Relaxed structures: BaSn on amorphous Al2O3

The learned potential PET-MAD made the oxide and the electrode by melting and quenching. DFT then relaxed the atoms toward forces of 0.1 eV/Å.

A periodic stack of oxide and electrode (Al58Ba14O87Sn13), relaxed in r2SCAN:
172
Lattice="10.5 0 0 0 10.5 0 0 0 27.2982" pbc="T T T"
Al 2.142 6.07 0.002
O 8.496 2.304 0.285
O 0.49 6.585 0.305
Al 1.225 2.934 0.359
O 6.059 6.62 0.483
O 8.527 8.286 0.531
Al 7.931 10.023 0.471
O 2.879 2.268 0.624
O 8.711 5.756 0.698
Al 4.297 1.198 0.792
O 10.385 3.864 1.126
O 0.473 1.186 1.234
Al 4.774 5.646 1.228
Al 7.171 7.569 1.448
O 2.113 9.07 1.489
O 3.129 6.149 1.567
O 6.479 9.161 1.556
Al 10.152 5.513 1.78
O 8.112 0.418 2.049
Al 8.707 2.1 2.048
O 5.273 1.048 2.259
O 5.459 4.902 2.63
O 7.395 3.177 2.654
Al 6.479 10.278 2.913
Al 0.492 0.833 2.95
O 0.781 6.122 3.005
O 7.104 6.839 3.069
Al 1.834 9.227 3.129
Al 7.334 4.936 3.215
Al 2.485 6.308 3.191
Al 6 2.285 3.319
O 9.095 5.218 3.354
O 9.923 2.134 3.465
O 0.055 9.639 3.481
O 2.137 0.451 3.621
O 2.507 7.882 4.036
O 3.008 4.964 4.194
O 5.668 9.146 4.22
O 6.784 1.004 4.291
O 4.74 2.96 4.317
Al 4.835 4.76 4.306
Al 10.27 5.928 4.494
Al 6.285 7.487 4.485
O 6.705 4.581 4.862
O 4.942 6.438 5.007
Al 10.202 2.812 5.138
Al 10.178 9.213 5.186
Al 2.105 0.64 5.43
O 0.449 4.501 5.38
O 0.103 7.455 5.382
O 1.047 1.93 5.732
O 3.853 0.749 5.849
Al 2.241 4.628 5.807
Al 2.012 7.937 5.809
Al 4.9 9.781 5.759
O 8.618 2.542 5.941
O 1.32 9.599 5.905
Al 7.437 1.048 5.953
Al 4.519 2.415 5.982
O 7.232 7.513 5.966
O 8.794 10.014 5.976
Al 7.336 3.771 6.318
O 3.802 8.522 6.4
O 2.509 6.315 6.482
O 6.185 2.398 6.623
O 3.473 3.662 6.614
Al 4.245 6.801 6.613
O 6.362 10.163 6.714
Al 7.68 8.973 6.917
O 7.695 4.923 7.536
Al 7.072 6.527 7.553
O 5.34 6.572 7.91
O 7.813 7.96 8.355
Ba 4.592 3.116 9.696
Ba 4.965 8.644 9.767
Ba 9.986 2.859 9.853
Ba 9.774 8.48 10.12
Sn 2.085 0.612 10.773
Sn 7.291 0.799 10.883
Sn 1.313 5.816 11.509
Sn 4.672 0.62 12.239
Sn 4.249 5.758 12.292
Ba 9.684 0.07 13.473
Ba 2.462 8.629 13.488
Ba 2.159 3.014 13.583
Ba 6.685 3.279 13.909
Sn 10.027 6.816 13.944
Ba 6.536 8.023 14.122
Sn 4.495 0.581 15.129
Sn 3.845 5.76 15.216
Sn 9.613 2.248 15.996
Sn 7.156 0.509 16.309
Sn 8.951 5.304 16.262
Sn 1.724 0.746 16.396
Sn 6.184 5.61 17.04
Ba 9.632 8.759 17.336
Ba 1.448 4.72 17.377
Ba 3.915 8.496 17.596
Ba 4.55 2.476 17.92
Ba 8.148 3 19.099
O 1.955 6.235 19.435
Al 6.362 6.303 19.637
O 9.814 7.952 19.903
O 3.984 4.026 20.144
O 5.886 1.938 20.306
O 6.884 7.912 20.308
O 7.459 5.238 20.517
Al 3.256 5.59 20.472
O 4.678 6.738 20.526
Al 0.683 6.987 20.484
Al 8.475 8.494 20.92
O 8.008 10.178 21.088
O 10.38 5.429 21.241
Al 6.555 0.591 21.344
Al 4.927 3.101 21.29
Al 5.493 8.128 21.408
O 1.606 7.864 21.678
O 5.126 9.886 21.716
Al 8.65 5.471 21.767
O 2.454 5.351 22.058
O 3.958 1.989 22.433
O 8.774 7.257 22.392
O 6.693 1.728 22.694
Al 0.838 4.889 22.658
O 5.398 4.07 22.766
O 8.684 4.057 22.82
Al 3.943 0.125 22.902
O 6.006 7.31 22.878
Al 2.33 6.989 22.993
Al 5.361 5.695 23.428
O 1.067 3.323 23.535
O 2.245 0.614 23.553
Al 2.579 2.378 23.623
Al 7.916 2.67 23.557
O 0.743 6.358 23.76
Al 9.864 7.514 23.807
Al 5.307 2.338 23.915
O 3.779 6.282 24.004
O 2.811 8.573 24.003
O 10.361 9.266 24.034
O 9.229 1.578 24.205
O 7.572 9.419 24.253
O 4.899 0.541 24.361
Al 6.955 7.787 24.432
Al 1.53 9.735 24.376
Al 8.962 10.317 24.691
Al 10.369 2.857 24.846
O 3.733 2.953 24.832
O 6.744 2.713 24.912
O 6.402 6.012 24.859
Al 3.921 7.647 25.068
O 8.83 7.233 25.237
O 5.451 8.431 25.386
O 9.592 4.148 25.623
Al 5.474 10.17 25.782
O 0.766 2.024 26.123
O 1.537 9.896 26.164
Al 6.202 5.416 26.451
O 2.986 7.491 26.548
O 9.313 10.332 26.47
Al 3.692 3.383 26.593
O 6.804 0.411 26.658
Al 6.876 2.326 26.669
Al 0.348 0.49 26.924
O 2.097 4.357 26.851
O 4.551 4.923 26.913
Al 9.399 7.049 26.911
O 7.115 4.114 26.992
O 5.145 2.338 27.068
O 4.152 10.208 27.08
Al 8.881 4.055 27.19
Al 2.743 9.139 27.24

A periodic stack of oxide and electrode (Al58Ba14O87Sn13), relaxed in r2SCAN:
172
Lattice="10.5 0 0 0 10.5 0 0 0 27.056" pbc="T T T"
O 9.891 0.971 0.041
O 7.21 2.627 0.309
O 2.397 2.018 0.479
O 2.221 10.029 0.499
O 6.779 7.654 0.591
Al 8.276 1.294 0.864
Al 2.156 7.949 0.865
Al 0.322 10.038 0.858
O 4.022 8.026 1.074
O 0.11 3.279 1.161
O 5.124 3.678 1.17
Al 6.868 4.318 1.239
Al 1.355 4.777 1.354
O 0.57 8.439 1.697
Al 2.378 0.921 1.833
O 2.109 6.435 1.832
O 10.337 5.453 2.153
O 6.429 5.727 2.35
Al 7.205 7.316 2.338
O 0.786 0.549 2.464
O 8.557 0.913 2.504
Al 9.624 3.878 2.458
O 2.564 4.194 2.531
Al 4.087 3.385 2.579
O 7.895 3.878 2.598
Al 0.046 7.096 2.762
Al 4.394 8.133 2.817
O 3.659 1.623 2.916
O 8.786 7.408 3.215
O 6.117 8.489 3.161
Al 9.936 1.126 3.511
Al 2.514 5.743 3.57
O 3.653 9.482 3.753
O 10.03 2.902 3.887
Al 6.723 4.648 3.889
O 4.027 6.728 3.861
O 5.002 3.928 4.016
O 1.14 6.789 4.162
Al 4.218 0.643 4.265
O 5.978 0.532 4.69
Al 6.361 9.277 4.77
O 6.807 6.23 4.866
O 2.459 4.587 4.995
Al 8.521 6.976 5.023
O 7.426 3.404 5.057
O 9.303 5.394 5.109
O 9.786 0.44 5.16
Al 9.167 3.715 5.249
Al 5.138 6.643 5.318
O 7.842 8.76 5.46
Al 3.39 9.09 5.589
Al 6.608 1.976 5.696
Al 4.035 3.944 5.748
O 5.078 8.409 5.738
O 3.409 0.369 5.831
Al 1.005 6.942 5.941
O 9.956 7.774 5.98
Al 9.383 9.415 6.074
O 5.042 2.49 6.297
Al 1.392 4.003 6.327
O 4.596 5.463 6.434
O 2.341 8.005 6.356
O 10.27 3.017 6.535
Al 9.519 1.332 6.806
O 7.785 1.617 6.925
O 2.733 3.034 6.871
O 1.053 5.563 7.068
Al 3.712 1.555 7.284
O 9.655 10.257 7.59
Ba 3.518 6.616 8.56
Ba 9.996 5.023 9.189
Ba 6.65 2.391 9.297
Ba 8.903 9.239 9.963
Ba 2.269 1.35 10.621
Sn 6.92 5.858 10.668
Sn 4.485 4.24 11.021
Sn 1.412 8.107 11.114
Sn 1.953 5.299 11.602
Sn 9.441 1.609 11.839
Ba 4.633 7.659 12.872
Ba 9.588 6.176 13.227
Sn 7.623 9.924 13.232
Ba 6.801 3.331 13.435
Ba 0.786 9.923 14.196
Ba 2.931 3.424 14.4
Sn 10.029 2.76 14.544
Sn 5.352 0.483 14.86
Sn 2.012 6.718 15.621
Sn 8.222 0.732 15.808
Sn 4.829 5.863 16.184
Sn 2.59 4.703 17.715
Ba 6.577 8.785 17.672
Ba 0.245 1.92 17.966
Ba 5.982 2.843 18.063
Sn 3.316 7.501 18.12
O 1.596 10.114 19.723
O 6.836 10.424 19.836
O 4.466 1.532 19.929
O 7.974 8.065 19.923
Al 3.033 0.414 20.201
O 9.522 0.648 20.341
O 10.264 3.375 20.332
Al 8.712 2.428 20.407
O 4.921 4.106 20.423
Ba 0.753 6.449 20.467
Al 8.306 9.749 20.565
O 2.226 1.949 20.709
Al 5.62 0.524 20.875
Al 3.749 2.945 20.916
O 4.224 9.858 21.042
Al 0.405 10.22 20.968
O 5.465 7.023 21.071
Al 7.284 7.07 21.127
Al 1.099 3.12 21.36
O 9.982 8.78 21.397
O 2.347 4.401 21.536
Al 5.531 5.274 21.471
O 7.325 5.284 21.456
Al 4.238 8.196 21.663
O 2.543 7.851 22.004
O 8.341 2.602 22.283
O 8.032 10.086 22.331
O 5.994 1.309 22.382
O 1.101 10.452 22.646
Al 8.292 4.357 22.667
O 7.764 7.533 22.738
O 3.923 2.821 22.767
O 9.894 5.029 22.907
O 0.785 2.704 23.046
Al 9.074 8.743 23.04
Al 3.273 4.438 23.057
Al 7.72 1.12 23.206
O 4.855 5.292 23.16
O 5.143 8.608 23.22
Al 1.599 8.76 23.182
Al 5.066 1.91 23.846
O 0.082 8.103 23.845
Al 0.556 1.166 23.879
Al 0.484 4.199 23.96
Al 6.691 8.139 24.024
O 2.097 5.001 24.244
O 9.357 0.776 24.28
O 7.489 4.52 24.278
Al 4.13 9.435 24.413
O 3.939 0.68 24.59
O 2.539 8.934 24.6
O 6.586 1.106 24.693
O 8.102 8.98 24.74
Al 5.717 5.117 24.792
O 5.159 3.38 25.197
O 6.5 6.803 25.189
O 1.45 1.491 25.361
O 10.148 3.629 25.435
Al 8.728 4.658 25.583
Al 0.142 7.656 25.57
O 9.374 6.402 25.713
O 5.275 9.048 25.752
Al 8.993 10.277 25.758
Al 2.591 5.661 25.867
O 4.332 6.039 25.967
Al 6.085 0.111 26.095
Al 2.951 0.881 26.218
O 1.664 7.13 26.342
O 10.209 9.136 26.402
Al 7.822 6.896 26.451
Al 0.815 2.674 26.7
Al 5.484 2.671 26.817
O 1.827 4.401 26.765
Al 5.143 7.511 26.765
O 4.799 1.05 26.908
O 7.618 5.136 26.906
O 7.601 10.466 26.923

A periodic stack of oxide and electrode (Al58Ba14O87Sn13), relaxed in r2SCAN:
172
Lattice="10.5 0 0 0 10.5 0 0 0 27.2851" pbc="T T T"
O 3.411 1.565 0.031
O 8.565 8.517 0.217
O 0.489 0.049 0.498
O 6.248 0.12 0.549
O 8.442 1.831 0.591
O 5.965 7.507 0.657
Al 6.869 8.969 0.897
Al 6.75 5.99 0.987
Al 9.655 7.341 1.04
Al 10.005 1.344 1.203
Al 1.619 9.361 1.357
Al 3.735 6.108 1.513
Al 2.576 1.64 1.607
O 5.302 5.109 1.642
Al 7.353 0.972 1.927
O 0.658 7.953 1.899
O 8.245 6.572 1.961
O 0.882 2.006 2.275
O 3.555 2.9 2.262
O 2.591 10.494 2.368
O 6.411 2.306 2.526
O 2.427 5.257 2.471
Al 5.219 3.521 2.583
O 3.418 7.514 2.597
O 7.157 9.646 2.571
O 9.134 0.8 2.699
Al 1.545 6.744 3.064
O 10.45 5.922 3.412
Al 2.8 3.848 3.603
Al 8.734 6.315 3.609
Al 10.445 1.278 3.725
Al 2.629 0.256 4.134
O 4.508 4.264 4.092
Al 10.313 4.268 4.159
Al 7.084 9.063 4.212
Al 3.847 7.788 4.336
O 8.537 4.775 4.492
O 0.891 0.054 4.637
O 3.002 1.902 4.631
O 1.957 7.448 4.641
O 8.356 7.735 4.579
O 5.721 7.995 4.563
O 10.087 2.577 4.802
O 1.518 4.311 4.786
O 3.623 9.55 4.889
O 7.051 10.39 5.499
Al 4.723 4.815 5.745
O 4.131 6.543 5.734
O 5.633 2.567 5.992
Al 3.938 2.188 6.126
Al 7.896 4.626 6.176
O 6.307 5.442 6.27
Al 5.726 7.251 6.25
Al 8.792 7.409 6.324
Al 1.444 7.469 6.328
Al 0.499 9.925 6.297
Al 6.968 1.582 6.442
O 10.287 8.288 6.41
Al 9.96 2.367 6.576
O 3.467 3.864 6.617
Al 1.783 4.428 6.572
O 8.221 2.891 6.677
Al 3.607 9.707 6.685
O 8.951 5.794 6.938
O 1.987 9.098 6.936
O 10.103 0.691 7.046
O 7.302 8.009 7.014
Al 6.589 9.61 7.092
O 3.723 0.842 7.202
O 1.506 6.015 7.206
O 5.015 8.784 7.154
O 0.561 3.442 7.328
O 6.879 0.587 7.955
Ba 10.382 5.22 9.259
Ba 9.218 0.43 9.571
Ba 4.545 0.932 9.814
Sn 3.174 3.81 11.032
Sn 1.608 0.475 11.609
Sn 3.323 8.599 11.648
Sn 8.777 3.015 11.674
Sn 5.987 3.612 11.964
Sn 2.001 6.158 11.954
Sn 9.547 0.41 13.049
Sn 4.073 1.793 13.308
Sn 7.912 5.303 13.545
Ba 6.211 9.029 13.7
Ba 0.849 3.458 13.916
Ba 10.27 7.638 14.031
Ba 4.384 5.454 14.376
Ba 2.281 9.991 15.098
Ba 7.329 2.066 15.237
Sn 3.696 2.488 16.151
Sn 9.044 4.852 16.252
Sn 9.375 9.905 16.597
Sn 4.057 7.671 16.82
Ba 7.343 7.438 17.79
Ba 0.483 2.349 17.895
Ba 0.82 7.253 18.415
Ba 4.374 10.381 18.846
Ba 4.87 4.829 18.875
Al 8.747 10.31 19.161
O 9.235 1.476 19.54
O 2.144 8.9 20.141
O 1.872 1.132 20.242
O 6.755 6.268 20.389
O 9.963 9.473 20.361
O 4.638 2.279 20.533
O 9.37 6.659 20.452
O 7.169 3.749 20.613
O 3.158 6.166 20.595
Al 8.499 2.504 20.661
O 4.915 8.483 20.786
Al 1.084 10.141 20.77
Al 8.225 5.338 20.927
Al 3.281 7.894 20.946
O 9.615 3.81 21.038
Al 3.029 2.041 21.181
O 2.255 3.615 21.351
Al 6.282 7.603 21.368
Al 9.343 8.156 21.38
Al 6.074 2.633 21.468
Al 6.855 10.318 21.56
O 7.471 1.51 21.735
O 7.673 8.681 21.817
Al 0.572 3.651 21.961
Al 2.596 5.285 21.969
O 0.883 5.331 22.423
O 0.897 10.173 22.527
O 2.828 7.84 22.702
O 3.1 1.34 22.824
O 8.361 5.674 22.765
O 10.322 7.777 22.881
O 5.642 10.421 22.975
O 5.478 2.844 23.082
O 5.859 7.147 23.052
Al 10.053 6.09 23.305
O 0.524 2.591 23.372
O 3.741 5.316 23.364
Al 1.552 0.907 23.639
Al 4.144 7.065 23.634
Al 1.265 8.623 23.677
Al 4.632 1.374 23.776
Al 7.118 6.219 23.978
Al 4.848 4.095 24.184
Al 5.662 9.491 24.557
O 2.099 9.935 24.617
O 6.107 5.088 24.754
O 10.453 5.216 24.805
O 3.842 2.827 24.888
Al 0.225 3.283 25.05
O 1.846 7.195 25.046
O 4.461 8.13 25.032
O 7.222 9.2 25.13
O 8.384 6.764 25.161
O 4.894 0.419 25.285
O 10.284 9.167 25.329
O 1.189 1.557 25.482
Al 8.684 8.533 25.676
O 9.115 3.464 25.796
Al 2.625 2.556 26.071
O 1.608 4.001 26.111
Al 9.074 5.331 26.095
Al 1.364 5.816 26.145
Al 1.075 10.148 26.078
Al 3.096 7.873 26.15
O 6.107 2.633 26.593
Al 5.23 1.186 26.838
Al 7.714 3.111 26.874
O 10.328 6.184 27.141
O 2.36 9.143 27.081
O 2.96 6.378 27.173
O 7.72 4.905 27.255

A periodic stack of oxide and electrode (Al58Ba14O87Sn13), relaxed in r2SCAN:
172
Lattice="10.5 0 0 0 10.5 0 0 0 27.1301" pbc="T T T"
O 8.299 3.019 0.119
O 9.255 5.611 0.208
O 5.601 3.193 0.271
O 8.582 0.334 0.401
O 6.204 6.559 0.495
Al 5.295 5.041 0.605
Al 7.97 6.846 0.638
O 3.867 8.439 0.67
O 3.532 5.096 0.944
Al 2.286 7.616 1.164
O 4.571 0.873 1.334
Al 7.007 3.053 1.33
O 1.011 6.163 1.288
Al 5.687 8.176 1.349
Al 0.88 2.05 1.448
O 7.666 8.492 1.436
Al 3.064 10.277 1.478
O 1.716 3.453 1.909
O 1.754 9.127 2.049
Al 8.661 0.71 2.077
O 6.499 4.515 2.151
O 2.104 1.067 2.315
O 7.103 1.577 2.328
Al 2.339 5.079 2.352
O 8.468 6.379 2.443
O 9.966 1.866 2.491
Al 10.255 6.137 2.603
O 5.312 9.45 2.644
O 2.887 6.831 2.739
Al 5.563 0.704 2.897
O 9.358 9.883 2.91
Al 8.617 8.255 2.979
O 5.862 7.132 3.066
Al 2.782 2.509 3.273
O 10.321 7.732 3.332
O 3.436 4.18 3.46
Al 6.86 5.707 3.453
Al 0.636 9.295 3.517
O 0.728 5.161 3.652
O 4.344 1.677 3.808
Al 6.019 8.668 4.13
Al 10.491 1.668 4.18
Al 3.168 7.408 4.33
O 6.509 0.065 4.449
O 7.743 8.094 4.542
O 1.539 2.364 4.638
O 8.084 5.312 4.831
O 0.203 0.035 4.863
O 1.957 8.676 4.878
O 8.995 2.244 4.998
Al 3.973 4.675 5.023
O 5.676 5.025 5.025
O 4.516 8.323 5.102
Al 0.982 5.517 5.334
Al 7.504 1.147 5.428
O 2.764 5.977 5.365
Al 4.631 1.841 5.567
O 6.329 2.458 5.734
Al 7.038 4.187 5.84
O 3.574 3.24 5.936
Al 8.413 6.886 5.86
O 0.055 6.861 6
Al 3.454 9.335 6.116
O 3.959 0.428 6.28
O 0.596 4.162 6.399
Al 1.839 2.712 6.488
Al 9.606 3.128 6.482
Al 1.042 8.23 6.52
Al 10.043 0.213 6.554
O 8.301 0.331 6.732
O 0.203 1.804 7.004
O 8.158 3.763 7.18
O 2.575 8.486 7.351
O 0.028 9.315 7.416
Ba 7.799 8.997 8.556
Sn 3.533 2.541 8.718
Ba 6.802 2.788 9.623
Ba 0.572 4.413 9.587
Ba 1.819 9.483 9.731
Sn 3.872 4.741 10.638
Sn 9.707 7.176 10.994
Sn 5.046 0.004 11.051
Sn 2.79 2.103 11.481
Sn 9.354 10.004 11.528
Ba 6.137 7.2 11.979
Sn 8.959 5.201 13.059
Sn 7.001 0.093 13.261
Ba 2.063 5.502 13.479
Ba 10.17 2.023 13.565
Ba 5.458 3.125 13.717
Ba 3.036 10.137 14.048
Ba 9.552 8.46 14.669
Sn 7.021 5.919 15.177
Sn 6.216 8.814 15.595
Sn 2.617 2.785 15.982
Sn 0.556 0.664 16.57
Ba 10.275 4.922 16.896
Ba 4.215 6.122 17.131
Sn 1.414 8.281 17.336
Ba 4.09 0.193 17.816
Ba 8.859 9.737 18.853
O 10.06 5.546 19.335
Al 0.46 7.039 20.005
O 0.364 0.249 20.328
O 3.275 0.419 20.279
Al 9.53 4.456 20.546
O 8.289 1.44 20.575
O 7.776 4.028 20.687
O 9.538 7.924 20.715
Al 1.831 9.934 20.712
O 1.809 8.168 20.763
O 0.162 3.144 20.958
Al 9.955 1.476 21.082
O 5.344 2.678 21.13
O 1.499 5.775 21.096
Al 7.099 2.453 21.341
Al 3.894 1.621 21.352
O 6.897 7.041 21.554
O 3.012 3.156 21.733
Al 1.527 4.098 21.699
Al 7.548 5.403 21.805
Al 2.537 7.029 21.98
Al 8.374 8.1 21.999
O 9.303 5.354 22.089
O 3.987 5.773 22.207
Al 4.585 4.038 22.256
O 4.073 8.219 22.254
Al 5.344 6.988 22.531
O 7.747 9.603 22.508
O 2.035 10.235 22.533
O 6.227 4.797 22.726
O 4.459 0.725 22.837
O 9.869 0.995 22.832
O 7.037 1.798 23.092
Al 3.65 9.68 23.108
O 0.975 4.518 23.298
Al 8.224 0.469 23.419
Al 10.385 6.101 23.415
O 1.41 7.289 23.52
O 8.887 7.293 23.516
Al 0.876 0.537 23.592
O 4.82 3.355 23.946
Al 5.434 1.701 23.979
O 5.996 6.878 24.178
O 1.486 1.987 24.438
Al 5.736 4.963 24.565
Al 0.693 3.605 24.746
Al 7.708 6.9 24.787
O 3.5 9 24.756
Al 1.756 8.401 24.954
O 1.002 10.033 25.015
O 10.012 5.597 25.085
O 8.303 0.329 25.19
O 9.582 3.007 25.193
O 7.392 5.126 25.267
O 5.103 0.891 25.523
O 4.602 5.042 25.908
Al 1.836 1.129 25.992
Al 8.788 4.388 26.052
O 1.469 4.549 26.096
O 8.2 7.86 26.178
Al 9.121 1.599 26.329
Al 4.356 9.56 26.252
O 3.053 2.509 26.534
Al 3.126 4.277 26.546
O 1.501 7.501 26.46
Al 0.463 5.992 26.627
Al 7.73 9.558 26.625
O 5.989 9.283 26.844
O 2.888 10.495 26.829
O 0.405 1.546 26.979
Al 4.601 1.805 26.978

A periodic stack of oxide and electrode (Al58Ba14O87Sn13), relaxed in r2SCAN:
172
Lattice="10.5 0 0 0 10.5 0 0 0 26.0515" pbc="T T T"
O 7.774 8.326 0.058
Al 10.082 3.224 0.354
O 7.138 5.654 0.634
O 2.07 5.884 0.586
Al 0.413 6.264 0.662
O 9.229 1.805 1.137
O 1.373 3.101 1.05
O 4.551 1.515 1.165
O 4.248 4.487 1.236
O 10.014 4.831 1.292
O 2.962 9.466 1.276
O 6.768 0.016 1.426
Al 7.451 1.646 1.431
O 6.683 3.282 1.431
Al 10.08 0.28 1.583
Al 5.005 10.202 1.622
O 0.449 7.682 1.816
Al 7.443 8.877 1.757
Al 5.029 3.062 2.001
Al 2.94 5.42 1.991
O 5.633 8.466 1.966
O 1.078 0.889 2.23
Al 2.06 8.259 2.299
Al 7.154 5.777 2.418
O 9.092 9.534 2.443
O 7.984 7.337 2.642
O 3.251 7.043 2.711
Al 1.5 2.744 2.795
Al 2.56 0.274 3.01
Al 9.744 4.602 3.029
Al 9.635 7.812 3.137
Al 4.898 7.476 3.238
O 4.328 10.494 3.247
O 7.592 1.699 3.261
O 8.035 4.52 3.304
O 2.29 4.483 3.353
O 5.666 5.893 3.367
O 10.469 3.123 3.637
O 5.415 3.24 3.703
O 10.18 6.104 3.706
O 1.762 9.325 3.736
O 2.551 1.826 3.893
Al 7.244 3.229 4.254
Al 8.088 0.745 4.662
O 4.981 8.417 4.724
Al 5.023 4.625 4.795
O 9.887 0.416 4.852
O 10.037 8.17 4.901
Al 5.004 10.194 4.857
Al 2.488 5.002 5.142
Al 0.573 9.564 5.134
Al 10.199 2.177 5.15
O 3.954 6.034 5.302
O 6.608 0.169 5.353
Al 10.211 6.433 5.449
O 8.447 2.407 5.455
Al 2.777 2.068 5.667
O 3.582 3.653 5.654
O 6.529 4.274 5.661
O 3.782 0.528 5.91
O 1.174 5.664 6.012
O 1.09 2.428 6.135
Al 4.742 7.4 6.172
O 8.96 5.707 6.351
O 1.367 9.66 6.654
O 6.22 6.809 6.844
Al 7.315 5.433 6.854
O 4.04 8.524 7.289
Al 3.01 9.958 7.285
Ba 5.979 2.039 7.454
Ba 0.143 4.205 8.146
Ba 10.495 9.896 9.13
Ba 6.098 8.117 9.174
Sn 2.932 1.282 9.277
Sn 7.332 4.571 9.457
Sn 7.893 1.786 10.319
Sn 9.364 6.714 10.505
Ba 4.306 4.014 11.045
Sn 5.178 0.65 11.141
Sn 7.038 5.98 12.169
Ba 7.873 9.506 12.401
Ba 2.112 1.153 12.883
Sn 0.476 8.683 13.405
Ba 4.126 7.641 13.593
Ba 0.067 5.176 13.673
Ba 6.95 2.721 13.94
Sn 3.517 3.922 14.562
Sn 9.843 0.631 14.86
Sn 8.01 7.301 15.003
Sn 7.492 10.09 16.117
Sn 2.591 6.089 16.225
Sn 8.472 4.859 16.518
Ba 0.793 2.975 17.142
Ba 0.14 8.342 17.21
Ba 5.445 7.616 17.477
Ba 5.34 3.187 17.883
Al 2.749 5.492 18.781
O 2.993 3.725 19.062
Al 8.444 4.381 19.243
O 6.76 4.855 19.54
O 8.44 2.487 19.643
O 3.946 8.739 19.59
O 4.158 6.097 19.743
O 9.41 7.997 19.659
O 6.815 9.994 19.734
O 1.606 6.66 19.817
O 0.489 3.136 19.903
O 0.604 0.537 20.112
Al 7.314 1.198 20.221
Al 7.936 8.668 20.249
Al 2.166 3.018 20.401
Al 5.765 5.922 20.426
Al 5.295 9.339 20.433
Al 9.912 1.74 20.541
O 5.772 1.917 20.477
O 9.576 5.285 20.492
Al 10.442 6.87 20.523
O 6.305 7.676 20.508
Al 2.993 7.597 20.585
O 2.899 1.598 21.22
Al 1.758 0.168 21.316
O 8.612 0.508 21.267
O 2.023 8.898 21.442
Al 0.074 4.194 21.528
O 1.878 4.287 21.673
Al 4.625 1.748 21.791
O 4.798 10.288 21.827
O 8.031 8.518 21.998
O 10.085 2.604 22.098
O 6.24 5.71 22.147
O 3.472 6.744 22.126
O 4.536 3.692 22.198
O 0.158 7.183 22.339
Al 3.266 4.971 22.45
Al 6.79 7.376 22.583
Al 8.621 10.048 22.793
O 1.042 0.063 22.973
O 7.495 3.026 23.039
Al 6.111 4.125 22.957
Al 1.081 8.691 22.979
O 9.903 4.78 23.171
O 5.381 8.185 23.355
O 5.274 1.504 23.525
Al 5.343 9.991 23.503
Al 9.332 3.096 23.641
Al 9.59 6.421 23.628
O 7.073 10.263 23.642
O 9.808 9.077 23.776
O 9.052 1.152 23.947
Al 3.877 7.191 23.907
Al 7.219 1.501 23.956
O 7.797 6.75 23.981
O 3.249 5.439 24.134
O 2.496 8.438 24.301
Al 0.245 0.658 24.501
O 5.853 4.348 24.718
O 0.421 2.566 24.846
O 3.636 2.987 25.206
O 4.555 10.265 25.194
O 1.969 0.689 25.327
Al 4.864 1.648 25.349
O 8.735 3.692 25.313
O 10.153 6.969 25.281
O 4.961 6.71 25.38
Al 9.395 8.618 25.43
Al 4.249 4.857 25.459
Al 6.753 6.927 25.5
Al 2.878 9.716 25.526
O 6.693 1.889 25.59
Al 2.051 2.423 25.623
Al 7.115 3.974 25.908
O 10.23 10.065 26.016
